Relaxed point defects in Mg3ZnO4 (Cmmm)

Each is one defect in a periodic cell, named by the atoms that it adds and removes. Nearby atoms may have rearranged, and its site needn't be the most stable one. Unless it was free, the lattice is the bulk crystal's, which may come from another functional.

Zn in place of one O atom (Mg36O47Zn13, charge +1, atomic moments summing to 0.8 μB), loosely relaxed in r2SCAN:
96
Lattice="5.9655 -8.44 0 5.9655 8.44 0 5.9655 0 8.9614" pbc="T T T"
O 5.983 -6.355 0
Mg 5.945 -0.002 0.009
Zn 8.952 -0.004 0.026
O 5.982 6.35 0.001
Mg 7.412 -6.1 1.49
O 4.445 -4.243 1.489
O 7.487 -4.142 1.489
Mg 4.433 -2.098 1.489
Mg 7.443 -2.09 1.488
Mg 10.448 -2.097 1.489
Zn 2.22 -0.006 1.503
O 4.463 -0.001 1.487
O 7.41 -0.002 1.487
O 10.541 -0.002 1.49
Mg 4.433 2.094 1.489
Mg 7.445 2.086 1.487
Mg 10.448 2.093 1.488
O 7.486 4.137 1.489
O 4.445 4.238 1.489
Mg 7.41 6.093 1.49
O 8.938 -6.241 3.004
Zn 5.938 -4.179 2.994
Mg 8.955 -4.176 2.991
O 5.945 -2.079 2.983
O 8.956 -2.11 2.982
O 11.946 -2.092 2.977
Mg 5.945 -0.002 2.967
Zn 8.943 -0.004 2.955
O 5.945 2.075 2.982
O 8.957 2.104 2.982
O 11.947 2.088 2.977
Zn 5.936 4.175 2.995
Mg 8.955 4.171 2.99
O 8.938 6.236 3.002
Mg 11.91 -0.002 3.059
Zn 3.001 0.004 3.5
O 7.404 -0.003 4.43
Mg 10.453 -6.284 4.494
O 7.482 -4.201 4.473
O 10.399 -4.205 4.483
Mg 7.444 -2.108 4.466
Mg 10.442 -2.119 4.481
O 4.565 -0.002 4.53
O 10.471 -0.004 4.476
Mg 7.444 2.103 4.464
Mg 10.442 2.111 4.48
Mg 13.403 2.148 4.494
O 7.481 4.196 4.472
O 10.399 4.198 4.481
Mg 7.439 6.289 4.492
Mg 10.452 6.28 4.494
O 13.328 -0.002 4.622
Zn 8.915 -0.004 5.805
Mg 5.952 -0.003 5.938
O 8.945 -6.318 5.97
Mg 8.937 -4.222 5.97
Zn 11.929 -4.222 5.969
O 5.958 -2.105 5.965
O 8.945 -2.128 5.967
O 11.923 -2.105 5.973
Mg 11.92 -0.002 5.999
O 5.959 2.1 5.964
O 8.945 2.122 5.966
O 11.923 2.101 5.973
Mg 8.937 4.217 5.969
Zn 11.929 4.218 5.968
O 8.945 6.312 5.97
Zn 14.875 -0.004 6.129
O 7.363 -0.002 7.313
Mg 7.439 -2.15 7.446
Mg 10.451 -2.16 7.445
O 10.534 -0.002 7.405
Mg 7.438 2.148 7.444
Mg 10.452 2.156 7.443
Mg 10.443 -6.328 7.457
O 10.4 -4.242 7.458
O 13.447 -4.201 7.465
Mg 13.409 -2.109 7.473
O 13.371 -0.003 7.51
O 16.435 -0.003 7.459
Mg 13.409 2.103 7.473
O 10.4 4.236 7.457
O 13.446 4.197 7.466
Mg 10.442 6.322 7.457
Zn 8.971 0.004 8.431
Zn 11.903 -4.186 8.948
Mg 14.921 -4.177 8.947
O 8.937 -2.204 8.938
Mg 5.945 -0.002 8.878
O 8.937 2.198 8.936
Zn 11.902 4.181 8.947
Mg 14.92 4.171 8.947
O 11.91 -2.082 8.956
O 14.922 -2.111 8.955
O 11.909 2.078 8.956
O 14.923 2.104 8.954

Zn in place of one O atom (Mg36O47Zn13, charge -1, atomic moments summing to 0.7 μB), loosely relaxed in r2SCAN:
96
Lattice="5.9655 -8.44 0 5.9655 8.44 0 5.9655 0 8.9614" pbc="T T T"
Mg 5.991 -0.002 0.012
Zn 8.957 -0.002 0.014
Mg 7.487 -6.089 1.481
O 4.472 -4.267 1.489
O 7.503 -4.122 1.487
Mg 4.432 -2.053 1.49
Mg 7.451 -2.084 1.489
Mg 10.472 -2.088 1.49
Zn 1.767 -0.02 1.484
O 4.711 -0.006 1.488
O 7.472 -0.002 1.49
O 10.465 -0.003 1.49
Mg 4.432 2.047 1.488
Mg 7.453 2.079 1.489
Mg 10.476 2.081 1.488
O 7.5 4.113 1.49
O 4.469 4.261 1.489
Mg 7.446 6.072 1.497
O 8.981 -6.132 3.013
Zn 5.951 -4.189 2.991
Mg 8.975 -4.153 2.993
O 5.974 -2.096 2.997
O 8.962 -2.117 2.995
O 11.922 -2.144 3.016
Mg 5.99 -0.002 2.967
Zn 8.955 -0.003 2.97
O 5.975 2.09 2.998
O 8.967 2.112 2.993
O 11.946 2.109 2.993
Zn 5.941 4.176 2.999
Mg 8.974 4.152 2.99
O 8.973 6.138 3.006
Mg 11.903 -0.018 3.108
Zn 3.04 0.009 3.258
O 7.417 -0.002 4.418
Mg 7.47 -6.327 4.47
Mg 10.441 -6.283 4.474
O 7.487 -4.197 4.484
O 10.408 -4.195 4.506
Mg 7.451 -2.11 4.48
Mg 10.444 -2.124 4.505
O 4.532 -0.001 4.501
O 10.455 -0.004 4.509
Mg 7.455 2.106 4.479
Mg 10.45 2.113 4.495
O 7.489 4.192 4.484
O 10.414 4.188 4.493
Mg 7.466 6.321 4.472
Mg 10.44 6.281 4.468
O 13.331 -0.003 4.708
O 5.952 -2.098 5.947
Mg 5.942 -0.001 5.908
Zn 8.907 -0.002 5.902
O 8.953 -6.3 5.974
Mg 8.939 -4.222 5.973
Zn 11.938 -4.219 5.971
O 8.95 -2.144 5.971
O 11.916 -2.099 5.994
Mg 11.906 -0.002 6.033
Zn 14.872 -0.004 6.04
O 5.954 2.098 5.951
O 8.955 2.14 5.963
O 11.921 2.097 5.986
Mg 8.941 4.218 5.966
Zn 11.94 4.221 5.967
O 8.951 6.295 5.97
O 7.366 -0.002 7.233
Mg 10.448 -6.323 7.442
O 10.41 -4.248 7.447
O 10.495 0.001 7.442
O 16.42 -0.002 7.431
O 10.413 4.25 7.433
Mg 10.446 6.319 7.436
O 13.453 -4.196 7.453
Mg 10.436 -2.155 7.475
Mg 7.467 -2.114 7.472
Mg 13.416 -2.11 7.46
O 13.383 -0.002 7.523
Mg 7.469 2.117 7.464
Mg 13.42 2.106 7.46
Mg 10.446 2.164 7.462
O 13.455 4.194 7.456
Zn 9.004 0.041 8.685
Mg 5.938 -0.01 8.831
O 11.941 -6.324 8.939
Zn 11.916 -4.19 8.947
Mg 14.943 -4.15 8.943
O 8.966 -2.293 8.944
O 11.938 -2.096 8.943
O 14.928 -2.116 8.945
O 11.941 2.092 8.941
O 14.932 2.114 8.947
O 8.987 2.317 8.916
Zn 11.912 4.184 8.945
O 11.926 6.304 8.928
Mg 14.938 4.156 8.95

Zn in place of one O atom (Mg36O47Zn13, charge -3, atomic moments summing to 0.6 μB), loosely relaxed in r2SCAN:
96
Lattice="5.9655 -8.44 0 5.9655 8.44 0 5.9655 0 8.9614" pbc="T T T"
Mg 6.02 -0.002 0.001
Zn 8.951 -0.002 0.003
Mg 7.504 -6.124 1.489
O 4.469 -4.275 1.489
O 7.504 -4.127 1.489
Mg 4.415 -2.052 1.489
Mg 7.454 -2.087 1.489
Mg 10.499 -2.078 1.489
Zn 1.639 -0.001 1.484
O 4.808 -0.004 1.489
O 7.479 -0.002 1.49
O 10.372 -0.001 1.489
Mg 4.41 2.043 1.489
Mg 7.453 2.084 1.489
Mg 10.499 2.076 1.489
O 7.505 4.126 1.489
O 4.469 4.273 1.489
Mg 7.502 6.124 1.489
O 9.02 -6.072 3.048
Zn 5.947 -4.193 3
Mg 8.979 -4.137 2.996
O 5.988 -2.105 3.001
O 8.95 -2.121 3.002
Mg 6.02 -0.002 2.978
Zn 8.951 -0.002 2.979
O 5.987 2.1 3
O 8.95 2.118 3.002
Mg 8.979 4.135 2.996
Zn 5.944 4.189 2.998
O 9.021 6.072 3.05
O 11.881 -2.187 3.064
Zn 3.108 -0.007 3.082
Mg 11.894 -0.003 3.091
O 11.881 2.182 3.065
Mg 7.48 -6.356 4.436
O 7.425 -0.002 4.424
Mg 7.478 6.35 4.438
Mg 10.438 -6.28 4.464
O 7.49 -4.188 4.497
O 10.406 -4.189 4.528
Mg 7.453 -2.109 4.491
Mg 10.443 -2.123 4.514
O 4.538 -0.002 4.485
O 10.441 -0.002 4.521
Mg 7.453 2.105 4.491
Mg 10.443 2.118 4.514
O 7.49 4.184 4.497
O 10.406 4.185 4.527
Mg 10.439 6.276 4.466
O 13.304 -0.002 4.715
O 5.948 -2.094 5.933
Mg 5.933 -0.001 5.906
O 5.947 2.09 5.933
O 8.947 -6.305 5.972
Mg 8.932 -4.222 5.97
Zn 11.94 -4.223 5.969
O 8.948 -2.139 5.968
O 11.913 -2.094 6.006
Zn 8.914 -0.002 5.966
Mg 11.898 -0.001 6.034
Zn 14.877 -0.003 5.975
O 8.948 2.135 5.968
O 11.913 2.091 6.007
Mg 8.932 4.218 5.97
Zn 11.94 4.217 5.97
O 8.947 6.3 5.972
O 7.339 -0.002 7.224
Mg 10.441 -6.323 7.424
O 10.406 -4.256 7.413
O 13.454 -4.189 7.442
Mg 13.418 -2.11 7.449
O 16.406 -0.002 7.418
Mg 13.418 2.106 7.449
O 13.455 4.185 7.442
O 10.406 4.252 7.412
Mg 10.442 6.318 7.425
Mg 10.439 -2.165 7.474
Mg 7.478 -2.089 7.501
O 10.504 -0.002 7.456
O 13.389 -0.002 7.516
Mg 7.479 2.084 7.503
Mg 10.438 2.161 7.476
Mg 5.929 -0.002 8.846
O 11.88 -6.259 8.874
Zn 11.912 -4.197 8.942
Mg 14.945 -4.137 8.943
O 9.02 -2.369 8.89
O 11.953 -2.105 8.939
O 14.916 -2.121 8.937
Zn 9.074 -0.005 8.859
O 11.952 2.101 8.94
O 14.916 2.118 8.938
O 9.019 2.368 8.891
Mg 14.944 4.135 8.943
Zn 11.911 4.193 8.944
O 11.88 6.255 8.875
